Relaxed structures: P42/mnm ZnF2(100) on Fd-3m Ge(110)

3 cells of ZnF2(100) on 2 of Ge(110), with [01-1] along [001]; the film is strained by +4.3% and −1.4% in the plane and −1.9% along its normal. The learned potential PET-MAD placed the film on the substrate, for up to three pairs of terminations. DFT then relaxed up to 6 Å on each side of the interface, with the rest of the substrate held and the rest of the film rigid, and the same atoms of each slab alone.

The interface (48 F, 44 Ge, 4 H and 24 Zn atoms), relaxed in r2SCAN+rVV10:
120
Lattice="0 5.658 0 -8.0016 0 0 0 0 56" pbc="T T F"
H -7.991 1.942 7.592
H -3.99 1.942 7.592
H -6 5.136 7.589
H -1.999 5.136 7.589
Ge -7.998 2.852 8.834
Ge -3.997 2.852 8.834
Ge -5.997 4.229 8.834
Ge -1.997 4.229 8.834
Ge -5.998 0.001 10.806
Ge -1.997 0.001 10.806
Ge -7.998 1.418 10.805
Ge -3.997 1.418 10.805
Ge -8 2.829 12.808
Ge -3.999 2.829 12.808
Ge -5.999 4.246 12.808
Ge -1.998 4.246 12.808
Ge -6.001 0 14.809
Ge -2 0 14.809
Ge -4.001 1.415 14.809
Ge 0 1.415 14.809
Ge -4.001 2.829 16.809
Ge 0 2.829 16.809
Ge -6.001 4.244 16.809
Ge -2 4.244 16.809
Ge -6.001 0 18.809
Ge -2 0 18.809
Ge -4.001 1.415 18.809
Ge 0 1.415 18.809
Ge -4.001 2.829 20.81
Ge 0 2.829 20.81
Ge -6.001 4.244 20.81
Ge -2 4.244 20.81
Ge -6.001 0 22.81
Ge -2 0 22.81
Ge -4.001 1.415 22.81
Ge 0 1.415 22.81
Ge -3.982 2.837 24.792
Ge -0.022 2.817 24.839
Ge -6.009 4.21 24.772
Ge -1.995 4.271 24.847
Ge -6.012 0.021 26.71
Ge -4.006 1.407 26.77
Ge 0 1.415 26.864
Ge -2.003 5.649 26.897
Ge -3.968 2.976 28.644
Ge -6.11 4.197 28.618
Ge -0.044 2.753 28.926
Ge -1.922 4.3 28.961
F -6.362 5.553 29.908
F -4.034 1.689 29.992
F -4.371 4.312 30.93
Zn -4.979 0.481 31.327
Zn -7.726 2.345 31.256
Zn -2.361 4.487 31.318
F -5.876 2.151 32.067
F -3.118 0.439 32.228
F -0.478 4.023 32.176
F -0.485 1.198 32.629
F -3.016 3.21 32.757
F -5.876 5.127 32.803
Zn -4.968 3.398 33.45
Zn -2.332 1.512 33.646
Zn -7.702 5.18 33.635
F -4.244 1.707 34.44
F -6.845 3.479 34.423
F -1.532 5.452 34.478
F -4.187 4.516 34.94
F -6.902 0.692 35.025
F -1.51 2.625 35.003
Zn -5.003 0.53 35.868
Zn -7.671 2.417 35.868
Zn -2.336 4.303 35.868
F -3.15 0.327 36.772
F -5.817 2.213 36.772
F -0.483 4.099 36.772
F -0.483 1.27 37.26
F -3.151 3.156 37.26
F -5.818 5.042 37.26
Zn -2.337 1.474 38.165
Zn -5.004 3.36 38.165
Zn -7.671 5.246 38.165
F -4.189 1.678 39.071
F -6.856 3.564 39.071
F -1.521 5.45 39.071
F -6.855 0.736 39.555
F -1.521 2.622 39.555
F -4.188 4.508 39.555
Zn -5.003 0.53 40.462
Zn -7.671 2.417 40.462
Zn -2.336 4.303 40.462
F -3.15 0.327 41.366
F -5.817 2.213 41.366
F -0.483 4.099 41.366
F -0.483 1.27 41.855
F -3.151 3.156 41.855
F -5.818 5.042 41.855
Zn -2.337 1.474 42.76
Zn -5.004 3.36 42.76
Zn -7.671 5.246 42.76
F -4.194 1.677 43.655
F -6.861 3.563 43.655
F -1.527 5.449 43.655
F -6.863 0.733 44.16
F -1.529 2.619 44.16
F -4.196 4.505 44.16
Zn -5.003 0.531 45.055
Zn -7.67 2.417 45.055
Zn -2.336 4.303 45.055
F -3.129 0.352 45.934
F -5.796 2.238 45.934
F -0.462 4.124 45.934
F -0.428 1.346 46.52
F -3.095 3.232 46.52
F -5.762 5.118 46.52
Zn -2.364 1.422 47.406
Zn -5.031 3.308 47.406
Zn -7.698 5.194 47.406
F -1.349 0.025 48.335
F -4.016 1.911 48.335
F -6.684 3.797 48.335

The strained slab of P42/mnm ZnF2(100) alone (48 F and 24 Zn atoms), relaxed in r2SCAN+rVV10:
72
Lattice="0 5.658 0 -8.0016 0 0 0 0 32" pbc="T T F"
F -6.675 0.959 6.987
F -1.341 2.844 6.987
F -4.008 4.73 6.986
Zn -5.032 0.461 7.92
Zn -7.699 2.348 7.92
Zn -2.365 4.234 7.92
F -3.094 0.413 8.79
F -5.76 2.299 8.791
F -0.427 4.185 8.792
F -0.461 1.297 9.393
F -3.128 3.182 9.393
F -5.795 5.068 9.394
Zn -2.343 1.466 10.267
Zn -5.01 3.352 10.267
Zn -7.677 5.239 10.267
F -4.205 1.664 11.153
F -6.872 3.55 11.153
F -1.538 5.435 11.152
F -6.869 0.722 11.666
F -1.534 2.608 11.665
F -4.202 4.494 11.666
Zn -5.01 0.522 12.556
Zn -7.677 2.408 12.556
Zn -2.342 4.294 12.556
F -3.156 0.319 13.46
F -5.823 2.205 13.46
F -0.489 4.091 13.46
F -0.489 1.262 13.948
F -3.157 3.148 13.948
F -5.824 5.034 13.948
Zn -2.343 1.466 14.853
Zn -5.01 3.352 14.853
Zn -7.677 5.238 14.853
F -4.195 1.67 15.759
F -6.862 3.556 15.759
F -1.528 5.442 15.759
F -6.861 0.728 16.244
F -1.527 2.614 16.244
F -4.194 4.5 16.244
Zn -5.01 0.522 17.151
Zn -7.677 2.408 17.151
Zn -2.342 4.294 17.151
F -3.156 0.319 18.055
F -5.823 2.205 18.055
F -0.489 4.091 18.055
F -0.489 1.262 18.543
F -3.157 3.148 18.543
F -5.824 5.034 18.543
Zn -2.343 1.466 19.448
Zn -5.01 3.352 19.448
Zn -7.677 5.238 19.448
F -4.2 1.669 20.343
F -6.867 3.555 20.343
F -1.533 5.441 20.343
F -6.87 0.725 20.849
F -1.535 2.611 20.849
F -4.202 4.497 20.849
Zn -5.009 0.523 21.744
Zn -7.676 2.409 21.744
Zn -2.342 4.295 21.744
F -3.135 0.344 22.622
F -5.802 2.23 22.622
F -0.468 4.116 22.622
F -0.434 1.338 23.209
F -3.101 3.224 23.209
F -5.768 5.11 23.209
Zn -2.37 1.413 24.094
Zn -5.037 3.3 24.094
Zn -7.704 5.186 24.094
F -1.355 0.017 25.023
F -4.023 1.903 25.023
F -6.69 3.789 25.023
